Relaxed structures from a DFT study of Zr on Al's site at the intrinsic stacking fault on (111) in AlAs (F-43m)

They can include metastable forms and reference structures, such as a clean host or a free molecule. Learned potentials proposed many of the starting structures, and made any amorphous part.

A guest at one site (Al95As96Zr, charge +1), relaxed in r2SCAN:
192
Lattice="12.0466 -6.9551 0 0 13.9102 0 0 0 26.2534" pbc="T T T"
As 6.023 -3.477 2.442
As 10.041 -3.479 2.445
As 0 0 2.445
As 4.015 0 2.445
As 8.031 0 2.442
As 2.008 3.477 2.445
As 6.021 3.476 2.445
As 10.039 3.478 2.442
As 0 6.954 2.442
As 4.016 6.954 2.442
As 8.032 6.955 2.442
As 2.008 10.435 2.445
Al 8.031 -4.636 3.254
Al 2.008 -1.157 3.26
Al 6.024 -1.159 3.256
Al 10.038 -1.159 3.254
Al 0.002 2.317 3.26
Al 4.014 2.317 3.26
Al 8.032 2.319 3.254
Al 2.008 5.796 3.256
Al 6.024 5.796 3.254
Al 10.039 5.796 3.256
Al 0 9.273 3.254
Al 4.015 9.273 3.254
As 8.028 -4.635 5.715
As 2.008 -1.157 5.725
As 6.023 -1.159 5.718
As 10.036 -1.158 5.715
As 0.002 2.317 5.726
As 4.014 2.317 5.726
As 8.034 2.32 5.715
As 2.008 5.796 5.718
As 6.026 5.797 5.715
As 10.039 5.796 5.718
As 0 9.27 5.715
As 4.015 9.27 5.715
Al 8.031 -2.318 6.53
Al 12.043 -2.315 6.524
Al 2.008 1.159 6.543
Al 6.028 1.16 6.524
Al 10.039 1.159 6.529
Al 4.019 4.64 6.524
Al 8.031 4.637 6.53
Al 12.045 4.632 6.524
Al 2.008 8.114 6.53
Al 6.023 8.114 6.529
Al 10.034 8.115 6.524
Al 4.017 11.587 6.524
As 8.029 -2.318 8.994
As 12.033 -2.309 8.988
As 2.008 1.159 9.029
As 6.038 1.166 8.987
As 10.039 1.159 8.991
As 4.029 4.646 8.987
As 8.033 4.638 8.994
As 12.045 4.62 8.987
As 2.008 8.112 8.994
As 6.023 8.114 8.991
As 10.024 8.121 8.987
As 4.017 11.575 8.987
Al 10.034 -3.475 9.817
Al 4.045 -0.017 9.773
Al 8.038 -0.002 9.817
Al 12.044 0.007 9.817
Al 2.008 3.512 9.773
Al 6.029 3.481 9.817
Al 10.034 3.472 9.817
Al 12.017 6.938 9.773
Al 4.018 6.962 9.817
Al 8.024 6.953 9.817
Al 2.008 10.426 9.817
Al 6.028 10.427 9.817
As 10.035 -3.475 12.288
As 4.151 -0.078 12.252
As 8.055 -0.009 12.287
As 12.041 0.025 12.287
As 6.027 3.48 12.288
As 10.019 3.461 12.287
As 2.008 3.633 12.252
As 8.007 6.947 12.287
As 11.911 6.877 12.252
As 4.02 6.98 12.287
As 2.008 10.428 12.288
As 6.043 10.415 12.287
Zr 2.007 1.159 13.04
Al 8.029 -2.317 13.129
Al 11.999 -2.268 13.139
Al 6.091 1.176 13.139
Al 10.039 1.159 13.133
Al 8.033 4.638 13.129
Al 12.027 4.57 13.139
Al 4.064 4.687 13.139
Al 2.008 8.112 13.129
Al 6.023 8.114 13.133
Al 9.971 8.131 13.139
Al 4.035 11.525 13.139
As 8.03 -2.318 15.591
As 12.039 -2.311 15.595
As 2.008 1.159 15.642
As 6.034 1.162 15.595
As 10.039 1.159 15.594
As 4.023 4.644 15.595
As 8.033 4.638 15.591
As 12.044 4.626 15.595
As 2.008 8.112 15.591
As 6.023 8.114 15.594
As 10.029 8.117 15.595
As 4.018 11.582 15.595
Al 6.031 -3.483 16.422
Al 10.032 -3.474 16.423
Al 4.052 -0.021 16.429
Al 8.039 -0.004 16.422
Al 2.008 3.519 16.429
Al 6.03 3.482 16.423
Al 10.032 3.472 16.422
Al 12.011 6.934 16.429
Al -0.001 6.964 16.422
Al 4.017 6.964 16.422
Al 8.023 6.952 16.422
Al 2.008 10.425 16.423
As 6.024 -3.478 18.873
As 10.037 -3.476 18.873
As 4.019 -0.002 18.876
As 8.032 0 18.873
As 2.008 3.481 18.876
As 6.025 3.479 18.873
As 10.038 3.477 18.873
As 0 6.956 18.873
As 4.016 6.956 18.873
As 8.03 6.955 18.873
As 12.043 6.953 18.877
As 2.008 10.43 18.873
Al 8.031 -4.638 19.695
Al 12.043 -4.635 19.692
Al 6.029 -1.163 19.697
Al 10.04 -1.158 19.695
Al 4.019 2.32 19.692
Al 8.032 2.318 19.695
Al 2.008 5.803 19.697
Al 6.023 5.797 19.695
Al 10.033 5.793 19.697
Al -0.001 9.273 19.695
Al 4.017 9.273 19.695
Al 2.008 12.747 19.692
As 8.031 -4.637 22.148
As 2.008 -1.159 22.145
As 6.024 -1.159 22.15
As 10.039 -1.159 22.148
As 0 2.318 22.145
As 4.015 2.318 22.145
As 8.031 2.318 22.148
As 2.008 5.796 22.15
As 6.023 5.796 22.148
As 10.038 5.796 22.15
As 0 9.274 22.148
As 4.016 9.274 22.148
Al 10.039 -5.796 22.966
Al 4.015 -2.318 22.966
Al 8.032 -2.319 22.967
Al 2.008 1.159 22.964
Al 6.023 1.16 22.966
Al 10.039 1.159 22.966
Al 0 4.636 22.966
Al 4.016 4.636 22.966
Al 8.03 4.636 22.967
Al 2.008 8.115 22.967
Al 6.023 8.114 22.966
Al 0.001 11.592 22.966
As 10.04 -5.796 25.422
As 4.015 -2.318 25.422
As 8.032 -2.319 25.423
As 2.008 1.159 25.421
As 6.023 1.159 25.422
As 10.039 1.159 25.422
As 0 4.636 25.422
As 4.015 4.636 25.422
As 8.03 4.636 25.423
As 2.008 8.115 25.423
As 6.023 8.114 25.422
As 0.001 11.592 25.422
Al 6.023 -3.477 26.237
Al 10.04 -3.478 26.239
Al 0.001 0 26.238
Al 4.015 0 26.238
Al 8.031 0 26.237
Al 2.008 3.477 26.238
Al 6.022 3.477 26.239
Al 10.039 3.478 26.237
Al 0 6.955 26.237
Al 4.016 6.955 26.237
Al 8.032 6.955 26.237
Al 2.008 10.434 26.239

A guest at one site (Al95As96Zr, charge +1), relaxed in r2SCAN:
192
Lattice="12.0466 -6.9551 0 0 13.9102 0 0 0 26.2534" pbc="T T T"
As 6.019 -3.475 2.435
As 10.038 -3.477 2.437
As 0 0 2.44
As 4.017 0 2.437
As 8.031 0 2.441
As 2.009 3.478 2.437
As 6.029 3.48 2.435
As 10.039 3.476 2.437
As 0 6.949 2.435
As 4.016 6.955 2.441
As 8.03 6.955 2.437
As 2.008 10.431 2.437
Al 8.026 -4.634 3.238
Al 2.01 -1.16 3.244
Al 0 2.321 3.244
Al 4.021 2.321 3.238
Al 10.037 5.795 3.244
Al 0 9.267 3.238
Al 6.024 -1.159 3.251
Al 10.039 -1.16 3.252
Al 8.032 2.318 3.252
Al 2.009 5.796 3.251
Al 6.024 5.796 3.252
Al 4.015 9.273 3.252
As 8.015 -4.627 5.701
As 2.014 -1.163 5.713
As 6.023 -1.159 5.716
As 10.039 -1.16 5.716
As 0 2.325 5.713
As 4.032 2.328 5.701
As 8.032 2.318 5.716
As 2.008 5.795 5.716
As 6.024 5.796 5.716
As 10.033 5.792 5.713
As 0 9.254 5.701
As 4.015 9.273 5.716
Al 10.024 -5.787 6.476
Al 4.023 -2.323 6.533
Al 8.031 -2.314 6.531
Al 2.024 1.168 6.476
Al 6.028 1.157 6.531
Al 10.035 1.157 6.531
Al 0 4.645 6.533
Al 4.016 4.641 6.531
Al 8.024 4.633 6.533
Al 2.012 8.112 6.531
Al 6.02 8.112 6.531
Al 0 11.574 6.476
As 9.931 -5.734 8.956
As 4.02 -2.321 8.998
As 8.016 -2.306 8.994
As 10.036 1.139 8.994
As 2.116 1.222 8.956
As 6.042 1.167 8.994
As 0 4.641 8.998
As 4.032 4.649 8.994
As 8.028 4.634 8.998
As 2.011 8.094 8.994
As 6.005 8.122 8.994
As 0 11.467 8.956
Al 6.026 -3.479 9.837
Al 10.023 -3.421 9.843
Zr 0.001 0 9.834
Al 4.073 -0.014 9.843
Al 8.031 0 9.836
Al 9.998 3.435 9.843
Al 2.025 3.534 9.843
Al 6.022 3.476 9.837
Al 7.974 6.941 9.843
Al 0.001 6.957 9.837
Al 4.016 6.955 9.836
Al 2.049 10.39 9.843
As 6.025 -3.478 12.299
As 10.037 -3.469 12.302
As 4.024 -0.003 12.302
As 8.031 0 12.298
As 2.01 3.486 12.302
As 6.023 3.477 12.299
As 10.033 3.471 12.302
As 0 6.956 12.299
As 4.016 6.955 12.298
As 8.023 6.952 12.302
As 2.015 10.426 12.302
As 0 0 12.419
Al 4.022 -2.322 13.138
Al 8.025 -2.313 13.135
Al 6.032 1.162 13.135
Al 10.038 1.151 13.135
Al 0 4.643 13.138
Al 4.022 4.642 13.135
Al 8.025 4.633 13.138
Al 2.01 8.106 13.135
Al 6.015 8.117 13.135
Al 9.992 -5.769 13.162
Al 2.055 1.186 13.162
Al 0 11.537 13.162
As 10.031 -5.791 15.612
As 4.016 -2.318 15.596
As 8.029 -2.317 15.594
As 2.017 1.164 15.612
As 6.026 1.16 15.594
As 10.039 1.156 15.594
As 0 4.636 15.596
As 4.018 4.638 15.594
As 8.032 4.637 15.596
As 2.008 8.112 15.594
As 6.021 8.115 15.594
As 0 11.582 15.612
Al 6.024 -3.478 16.417
Al 10.037 -3.469 16.423
Al 0 0 16.413
Al 4.025 -0.002 16.423
Al 8.032 0 16.417
Al 2.011 3.487 16.423
Al 6.023 3.477 16.417
Al 10.033 3.471 16.423
Al 0 6.955 16.417
Al 4.016 6.955 16.417
Al 8.022 6.953 16.423
Al 2.015 10.426 16.423
As 6.024 -3.478 18.87
As 10.039 -3.476 18.874
As 0 0 18.866
As 4.018 -0.001 18.874
As 8.031 0 18.87
As 2.009 3.479 18.874
As 6.024 3.477 18.87
As 10.038 3.476 18.874
As 0 6.955 18.87
As 4.016 6.955 18.87
As 8.03 6.954 18.874
As 2.009 10.431 18.874
Al 8.031 -4.636 19.689
Al 2.008 -1.159 19.687
Al 6.026 -1.16 19.69
Al 10.039 -1.157 19.69
Al 0 2.318 19.687
Al 4.017 2.319 19.689
Al 8.03 2.317 19.69
Al 2.008 5.798 19.69
Al 6.022 5.795 19.69
Al 10.039 5.796 19.687
Al 0 9.272 19.689
Al 4.018 9.272 19.69
As 8.031 -4.637 22.145
As 2.007 -1.159 22.143
As 6.024 -1.16 22.145
As 10.039 -1.159 22.145
As 0 2.317 22.143
As 4.016 2.318 22.145
As 8.031 2.318 22.145
As 2.008 5.796 22.145
As 6.023 5.796 22.145
As 10.04 5.796 22.143
As 0 9.273 22.145
As 4.016 9.273 22.145
Al 10.039 -5.796 22.959
Al 4.015 -2.318 22.957
Al 8.032 -2.318 22.96
Al 2.008 1.159 22.959
Al 6.024 1.159 22.96
Al 10.039 1.159 22.96
Al 0 4.636 22.957
Al 4.016 4.637 22.96
Al 8.032 4.637 22.957
Al 2.008 8.114 22.96
Al 6.024 8.114 22.96
Al 0 11.592 22.959
As 10.039 -5.796 25.418
As 4.015 -2.318 25.415
As 8.031 -2.318 25.418
As 2.008 1.159 25.418
As 6.024 1.159 25.418
As 10.039 1.159 25.418
As 0 4.635 25.415
As 4.016 4.637 25.418
As 8.033 4.637 25.415
As 2.008 8.114 25.418
As 6.023 8.114 25.418
As 0 11.592 25.418
Al 6.022 -3.477 26.228
Al 10.039 -3.477 26.229
Al 0 0 26.23
Al 4.016 0 26.229
Al 8.031 0 26.232
Al 2.008 3.478 26.229
Al 6.026 3.479 26.228
Al 10.039 3.477 26.229
Al 0 6.953 26.228
Al 4.016 6.955 26.232
Al 8.031 6.955 26.229
Al 2.008 10.433 26.229

A guest at one site (Al95As96Zr, charge +1), relaxed in r2SCAN:
192
Lattice="12.0466 -6.9551 0 0 13.9102 0 0 0 26.2534" pbc="T T T"
As 6.025 -3.478 2.449
As 10.04 -3.478 2.448
As 0.001 0 2.447
As 4.015 0 2.448
As 8.032 0 2.446
As 2.008 3.477 2.448
As 6.023 3.477 2.449
As 10.04 3.478 2.448
As 0.001 6.956 2.449
As 4.016 6.955 2.446
As 8.033 6.955 2.448
As 2.008 10.433 2.448
Al 8.033 -4.638 3.265
Al 2.008 -1.159 3.264
Al 6.024 -1.159 3.262
Al 10.039 -1.159 3.262
Al 0.001 2.317 3.264
Al 4.015 2.318 3.265
Al 8.032 2.318 3.262
Al 2.009 5.796 3.262
Al 6.024 5.796 3.262
Al 10.04 5.796 3.264
Al 0.001 9.275 3.265
Al 4.016 9.273 3.262
As 8.033 -4.638 5.725
As 2.008 -1.159 5.725
As 6.024 -1.159 5.72
As 10.039 -1.159 5.721
As 0 2.318 5.725
As 4.014 2.317 5.725
As 8.032 2.318 5.721
As 2.009 5.796 5.72
As 6.024 5.796 5.721
As 10.04 5.796 5.725
As 0 9.276 5.725
As 4.016 9.273 5.72
Al 10.041 -5.797 6.54
Al 4.017 -2.319 6.532
Al 8.031 -2.318 6.533
Al 2.006 1.158 6.54
Al 6.024 1.159 6.533
Al 10.039 1.159 6.533
Al 0.001 4.638 6.532
Al 4.016 4.637 6.533
Al 8.031 4.636 6.532
Al 2.008 8.114 6.533
Al 6.023 8.114 6.533
Al 0.001 11.594 6.54
As 10.04 -5.797 9.006
As 4.018 -2.32 8.993
As 8.029 -2.317 8.994
As 2.007 1.158 9.006
As 6.025 1.16 8.994
As 10.039 1.157 8.994
As 0 4.64 8.993
As 4.018 4.638 8.994
As 8.029 4.635 8.993
As 2.008 8.112 8.994
As 6.022 8.115 8.994
As 0 11.593 9.006
Al 6.025 -3.479 9.815
Al 10.038 -3.472 9.808
Al 0 0 9.827
Al 4.021 -0.003 9.809
Al 8.031 0 9.814
Al 2.009 3.483 9.809
Al 6.022 3.477 9.815
Al 10.035 3.474 9.808
Al 0 6.957 9.815
Al 4.016 6.955 9.814
Al 8.026 6.953 9.808
Al 2.013 10.429 9.808
As 6.026 -3.479 12.287
As 10.038 -3.46 12.28
As 0 0 12.322
As 4.031 -0.008 12.28
As 8.031 0 12.284
As 2.009 3.494 12.281
As 6.021 3.476 12.287
As 10.024 3.468 12.28
As 8.016 6.947 12.28
As 0 6.958 12.287
As 4.016 6.955 12.284
As 2.023 10.423 12.28
Al 10.009 -5.779 13.062
Al 4.022 -2.322 13.109
Al 8.026 -2.313 13.11
Al 2.037 1.176 13.062
Al 6.03 1.16 13.11
Al 10.037 1.152 13.11
Al 0 4.643 13.108
Al 4.021 4.642 13.11
Al 8.025 4.633 13.109
Al 2.01 8.107 13.11
Al 6.016 8.115 13.11
Al 0 11.556 13.062
As 9.901 -5.716 15.54
As 2.146 1.238 15.541
As 0.001 11.432 15.54
As 4.02 -2.321 15.58
As 8.012 -2.301 15.58
As 10.034 1.134 15.58
As 6.047 1.167 15.58
As 0 4.642 15.579
As 8.027 4.634 15.58
As 4.035 4.653 15.58
As 2.013 8.089 15.58
As 5.999 8.122 15.58
Zr -0.001 0 16.312
Al 6.026 -3.479 16.415
Al 10.021 -3.41 16.424
Al 4.083 -0.018 16.424
Al 8.031 0 16.419
Al 9.991 3.428 16.424
Al 2.026 3.544 16.424
Al 6.022 3.476 16.415
Al 7.964 6.937 16.424
Al 0 6.957 16.415
Al 4.016 6.954 16.419
Al 2.057 10.383 16.424
As 6.021 -3.476 18.869
As 10.032 -3.472 18.873
As 0 0 18.922
As 4.025 0.003 18.873
As 8.032 0 18.873
As 2.015 3.483 18.873
As 6.026 3.479 18.869
As 10.038 3.468 18.873
As 0.001 6.952 18.869
As 4.016 6.955 18.873
As 8.023 6.958 18.873
As 2.01 10.424 18.873
Al 8.024 -4.632 19.698
Al 2.041 -1.178 19.709
Al 6.031 -1.162 19.701
Al 10.038 -1.152 19.701
Al 4.024 2.323 19.698
Al 8.026 2.314 19.701
Al 0.001 2.357 19.709
Al 2.009 5.803 19.701
Al 6.017 5.793 19.701
Al 10.006 5.776 19.709
Al 0.001 9.264 19.698
Al 4.022 9.269 19.701
As 8.03 -4.636 22.149
As 4.018 2.319 22.149
As 0.001 9.271 22.149
As 2.012 -1.161 22.156
As 6.025 -1.16 22.152
As 10.039 -1.158 22.152
As 0.001 2.322 22.156
As 8.031 2.317 22.152
As 2.009 5.797 22.152
As 6.023 5.796 22.152
As 10.036 5.794 22.156
As 4.017 9.273 22.152
Al 10.036 -5.794 22.971
Al 4.022 -2.322 22.976
Al 8.032 -2.318 22.973
Al 2.012 1.161 22.971
Al 6.024 1.158 22.973
Al 10.039 1.159 22.973
Al 0.001 4.643 22.976
Al 4.016 4.637 22.973
Al 8.026 4.633 22.976
Al 2.009 8.115 22.973
Al 6.024 8.114 22.973
Al 0.001 11.587 22.971
As 10.04 -5.796 25.424
As 4.017 -2.319 25.429
As 8.032 -2.319 25.427
As 2.008 1.159 25.424
As 6.023 1.159 25.427
As 10.04 1.159 25.427
As 0.001 4.637 25.429
As 4.016 4.636 25.427
As 8.031 4.636 25.429
As 2.008 8.115 25.427
As 6.024 8.114 25.427
As 0.001 11.592 25.424
Al 6.025 -3.478 26.246
Al 10.039 -3.478 26.245
Al 0.001 0 26.243
Al 4.016 0 26.245
Al 8.032 0 26.244
Al 2.009 3.477 26.245
Al 6.023 3.477 26.246
Al 10.04 3.477 26.245
Al 0.001 6.956 26.246
Al 4.016 6.955 26.244
Al 8.032 6.955 26.245
Al 2.008 10.433 26.245

A guest at one site (Al95As96Zr, charge +1), relaxed in r2SCAN:
192
Lattice="12.0466 -6.9551 0 0 13.9102 0 0 0 26.2534" pbc="T T T"
Al 6.03 -3.482 0.002
Al 10.033 -3.474 0.002
Al 4.061 -0.026 0.032
Al 8.039 -0.003 0.002
Al 2.008 3.53 0.033
Al 6.03 3.481 0.002
Al 10.033 3.473 0.002
Al 12.002 6.929 0.033
Al -0.001 6.963 0.002
Al 4.017 6.963 0.002
Al 8.024 6.952 0.002
Al 2.008 10.425 0.001
As 6.025 -3.479 2.454
As 10.038 -3.477 2.453
As 4.024 -0.005 2.475
As 8.033 -0.001 2.454
As 2.008 3.487 2.475
As 6.025 3.479 2.453
As 10.038 3.476 2.454
As 0 6.957 2.454
As 4.016 6.957 2.454
As 8.03 6.955 2.454
As 12.038 6.95 2.475
As 2.008 10.431 2.453
Al 8.031 -4.638 3.276
Al 12.041 -4.633 3.279
Al 6.035 -1.166 3.286
Al 10.04 -1.158 3.276
Al 4.022 2.322 3.279
Al 8.032 2.317 3.276
Al 2.008 5.809 3.286
Al 6.022 5.797 3.276
Al 10.028 5.789 3.286
Al -0.001 9.274 3.276
Al 4.017 9.274 3.276
Al 2.008 12.745 3.279
As 8.032 -4.637 5.729
As 2.008 -1.16 5.732
As 6.026 -1.161 5.737
As 10.04 -1.159 5.729
As 0 2.319 5.732
As 4.016 2.319 5.732
As 8.031 2.318 5.729
As 2.008 5.799 5.737
As 6.023 5.796 5.729
As 10.037 5.794 5.737
As 0 9.274 5.729
As 4.016 9.274 5.729
Al 10.038 -5.796 6.549
Al 4.017 -2.319 6.549
Al 2.008 1.159 6.548
Al 6.025 1.159 6.549
Al 10.039 1.159 6.547
Al 0 4.638 6.549
Al 4.017 4.638 6.549
Al 6.024 8.114 6.547
Al 0 11.591 6.549
Al 8.034 -2.32 6.551
Al 8.029 4.635 6.551
Al 2.008 8.118 6.551
As 10.039 -5.796 9.004
As 4.016 -2.318 9.004
As 8.033 -2.319 9.005
As 2.008 1.159 9.003
As 6.024 1.159 9.004
As 10.039 1.159 9.002
As 0 4.637 9.004
As 4.016 4.637 9.004
As 8.031 4.636 9.005
As 2.008 8.115 9.005
As 6.024 8.114 9.002
As 0.001 11.592 9.004
Al 6.024 -3.478 9.824
Al 10.04 -3.478 9.827
Al 0.001 0 9.825
Al 4.016 0 9.825
Al 8.032 0 9.824
Al 2.008 3.478 9.825
Al 6.023 3.477 9.827
Al 10.039 3.477 9.824
Al 0 6.956 9.824
Al 4.017 6.956 9.824
Al 8.031 6.955 9.825
Al 2.008 10.433 9.827
As 6.023 -3.478 12.29
As 10.039 -3.478 12.292
As 0.001 0 12.291
As 4.016 0 12.291
As 8.032 0.001 12.29
As 2.008 3.477 12.291
As 6.024 3.478 12.292
As 10.04 3.477 12.29
As 0 6.955 12.29
As 4.017 6.955 12.29
As 8.031 6.956 12.29
As 2.008 10.432 12.292
Al 10.039 -5.796 13.109
Al 4.016 -2.319 13.109
Al 8.03 -2.318 13.107
Al 2.008 1.159 13.11
Al 6.024 1.159 13.109
Al 10.039 1.159 13.111
Al 0 4.637 13.109
Al 4.016 4.637 13.109
Al 8.033 4.638 13.107
Al 2.008 8.112 13.107
Al 6.024 8.114 13.111
Al 0 11.591 13.109
As 10.038 -5.796 15.578
As 4.017 -2.32 15.578
As 8.027 -2.316 15.575
As 2.008 1.159 15.58
As 6.026 1.159 15.578
As 10.04 1.159 15.58
As 0 4.638 15.578
As 4.017 4.638 15.578
As 8.037 4.639 15.575
As 2.008 8.108 15.575
As 6.024 8.114 15.58
As 0 11.59 15.578
Al 6.024 -3.478 16.391
Al 10.034 -3.475 16.378
Al 4.018 -0.001 16.383
Al 8.032 0 16.391
Al 2.009 3.48 16.383
Al 6.029 3.481 16.378
Al 10.04 3.477 16.391
Al 0 6.955 16.391
Al 4.017 6.955 16.391
Al 8.031 6.956 16.391
Al 12.045 6.954 16.383
Al 2.008 10.426 16.377
As 10.023 -3.468 18.84
As 6.04 3.487 18.84
As 2.008 10.414 18.84
As 6.023 -3.478 18.855
As 4.022 -0.004 18.851
As 8.032 0 18.855
As 2.008 3.485 18.851
As 10.04 3.477 18.855
As 0 6.955 18.855
As 4.017 6.955 18.855
As 8.031 6.955 18.855
As 12.041 6.951 18.851
Al 12.032 -4.628 19.614
Al 4.031 2.327 19.615
Al 2.008 12.733 19.614
Al 6.031 -1.164 19.67
Al 10.04 -1.155 19.67
Al 8.036 2.316 19.67
Al 12.043 2.316 19.671
Al 2.008 5.804 19.67
Al 6.023 5.8 19.67
Al 10.032 5.792 19.67
Al 4.02 9.271 19.67
Al 8.028 9.271 19.67
As 11.938 -4.574 22.094
As 6.029 -1.162 22.135
As 10.025 -1.147 22.134
As 8.049 2.325 22.134
As 12.044 2.299 22.134
As 4.124 2.381 22.094
As 2.008 5.802 22.135
As 6.038 5.808 22.134
As 10.034 5.793 22.135
As 4.02 9.254 22.134
As 8.014 9.28 22.134
As 2.008 12.625 22.094
Al 8.034 -2.32 22.97
Al 12.033 -2.261 22.976
Al 6.08 1.142 22.976
Zr 2.008 1.159 22.964
Al 10.039 1.159 22.971
Al 8.029 4.635 22.97
Al 12.004 4.596 22.976
Al 4.029 4.695 22.977
Al 2.008 8.117 22.97
Al 6.024 8.114 22.971
Al 9.982 8.097 22.976
Al 4.059 11.551 22.976
As 10.032 -5.793 25.429
As 8.03 -2.317 25.425
As 12.041 -2.314 25.429
As 6.031 1.162 25.429
As 10.039 1.159 25.426
As 4.022 4.641 25.429
As 8.033 4.638 25.425
As 2.008 8.113 25.425
As 6.024 8.114 25.426
As -0.001 11.585 25.429
As 4.017 11.584 25.429
As 2.008 1.159 25.558

A guest at one site (Al95As96Zr, charge +1), relaxed in r2SCAN:
192
Lattice="12.0466 -6.9551 0 0 13.9102 0 0 0 26.2534" pbc="T T T"
Al 10.025 -3.419 0.002
Al 4.072 -0.017 0.002
Al 9.995 3.437 0.002
Al 2.021 3.536 0.002
Al 7.974 6.939 0.002
Al 2.051 10.392 0.002
As 6.022 -3.476 2.45
As 10.033 -3.472 2.454
As 4.022 0.003 2.454
As 8.031 0.001 2.451
As 2.013 3.483 2.454
As 6.024 3.479 2.45
As 10.038 3.471 2.454
As 0 6.954 2.45
As 4.015 6.956 2.451
As 8.024 6.959 2.454
As 2.009 10.426 2.454
As 0 0.001 2.585
Al 8.024 -4.632 3.28
Al 2.053 -1.184 3.311
Al 6.03 -1.161 3.281
Al 10.038 -1.151 3.281
Al 4.022 2.323 3.28
Al 8.025 2.315 3.281
Al 0 2.371 3.311
Al 2.009 5.804 3.281
Al 6.016 5.794 3.281
Al 9.993 5.771 3.312
Al 0 9.267 3.28
Al 4.021 9.27 3.28
As 8.029 -4.635 5.732
As 6.025 -1.159 5.733
As 10.038 -1.156 5.733
As 4.017 2.32 5.732
As 8.03 2.318 5.733
As 2.008 5.799 5.733
As 6.021 5.796 5.733
As 0 9.273 5.732
As 4.017 9.273 5.733
As 2.016 -1.163 5.754
As 0 2.329 5.754
As 10.03 5.792 5.754
Al 10.033 -5.792 6.558
Al 4.027 -2.324 6.564
Al 8.032 -2.316 6.555
Al 2.013 1.163 6.558
Al 6.023 1.159 6.555
Al 10.037 1.161 6.555
Al 4.014 4.639 6.555
Al 8.019 4.631 6.564
Al 0 4.651 6.564
Al 2.009 8.116 6.554
Al 6.023 8.114 6.555
Al 0 11.586 6.558
As 10.038 -5.795 9.009
As 4.018 -2.319 9.014
As 8.031 -2.317 9.007
As 2.008 1.16 9.009
As 6.023 1.16 9.007
As 10.039 1.16 9.007
As 0 4.641 9.014
As 4.015 4.638 9.007
As 8.028 4.636 9.014
As 2.008 8.116 9.007
As 6.023 8.115 9.007
As 0 11.592 9.009
Al 6.026 -3.478 9.835
Al 10.038 -3.476 9.834
Al 0 0.001 9.833
Al 4.017 0.001 9.834
Al 8.031 0.001 9.832
Al 2.009 3.48 9.834
Al 6.021 3.477 9.835
Al 10.038 3.477 9.834
Al 0 6.959 9.835
Al 4.016 6.956 9.832
Al 8.03 6.956 9.834
Al 2.008 10.433 9.834
As 6.024 -3.477 12.297
As 10.039 -3.477 12.296
As 0 0.001 12.296
As 4.016 0.001 12.296
As 8.031 0.001 12.295
As 2.008 3.478 12.296
As 6.022 3.478 12.297
As 10.039 3.478 12.296
As 0 6.957 12.297
As 4.016 6.956 12.295
As 8.031 6.956 12.296
As 2.007 10.433 12.296
Al 10.039 -5.795 13.118
Al 4.015 -2.318 13.116
Al 8.031 -2.317 13.118
Al 2.008 1.16 13.118
Al 6.024 1.159 13.118
Al 10.038 1.16 13.118
Al 0 4.637 13.116
Al 4.015 4.638 13.118
Al 8.031 4.637 13.116
Al 2.008 8.115 13.118
Al 6.023 8.114 13.118
Al 0 11.593 13.118
As 10.039 -5.795 15.584
As 4.015 -2.317 15.581
As 8.031 -2.317 15.584
As 2.008 1.16 15.584
As 6.024 1.16 15.584
As 10.039 1.159 15.584
As 0 4.636 15.581
As 4.016 4.638 15.584
As 8.032 4.638 15.581
As 2.008 8.114 15.584
As 6.023 8.115 15.584
As 0 11.592 15.584
Al 6.022 -3.476 16.393
Al 10.039 -3.477 16.394
Al 0 0.001 16.395
Al 4.016 0 16.394
Al 8.031 0.001 16.397
Al 2.008 3.479 16.394
Al 6.025 3.479 16.393
Al 10.039 3.478 16.394
Al 0 6.954 16.392
Al 4.016 6.956 16.397
Al 8.031 6.955 16.394
Al 2.009 10.433 16.394
As 6.018 -3.474 18.853
As 10.038 -3.476 18.855
As 0 0 18.858
As 4.017 0.001 18.855
As 8.031 0 18.858
As 2.009 3.479 18.855
As 6.028 3.481 18.853
As 10.038 3.477 18.855
As 0 6.95 18.853
As 4.016 6.956 18.858
As 8.03 6.956 18.855
As 2.008 10.432 18.855
Al 8.026 -4.633 19.656
Al 2.01 -1.16 19.661
Al 6.024 -1.158 19.669
Al 10.038 -1.159 19.669
Al 0 2.321 19.661
Al 4.021 2.322 19.656
Al 8.031 2.318 19.669
Al 2.009 5.796 19.669
Al 6.023 5.797 19.669
Al 10.037 5.795 19.661
Al 0 9.268 19.656
Al 4.015 9.273 19.669
As 8.015 -4.627 22.119
As 2.014 -1.163 22.13
As 6.023 -1.158 22.134
As 10.038 -1.159 22.134
As 0 2.326 22.13
As 4.032 2.328 22.119
As 8.031 2.318 22.134
As 2.008 5.796 22.134
As 6.023 5.797 22.134
As 10.032 5.793 22.13
As 0 9.255 22.118
As 4.015 9.274 22.134
Al 10.024 -5.787 22.893
Al 4.023 -2.322 22.949
Al 8.032 -2.313 22.949
Al 2.023 1.168 22.893
Al 6.027 1.157 22.949
Al 10.035 1.157 22.949
Al 0 4.646 22.949
Al 4.015 4.642 22.949
Al 8.024 4.633 22.949
Al 2.012 8.113 22.949
Al 6.019 8.112 22.949
Al 0 11.575 22.893
As 9.93 -5.733 25.372
As 4.021 -2.321 25.414
As 8.016 -2.305 25.413
As 10.035 1.141 25.413
As 2.115 1.222 25.373
As 6.041 1.167 25.413
As 0 4.643 25.414
As 4.03 4.649 25.413
As 8.025 4.634 25.414
As 2.011 8.096 25.413
As 6.005 8.121 25.413
As 0 11.467 25.373
Zr 12.045 -6.955 26.244
Al 6.026 -3.478 26.249
Al 8.03 0.001 26.25
Al 6.02 3.477 26.249
Al 0 6.959 26.249
Al 4.015 6.956 26.25
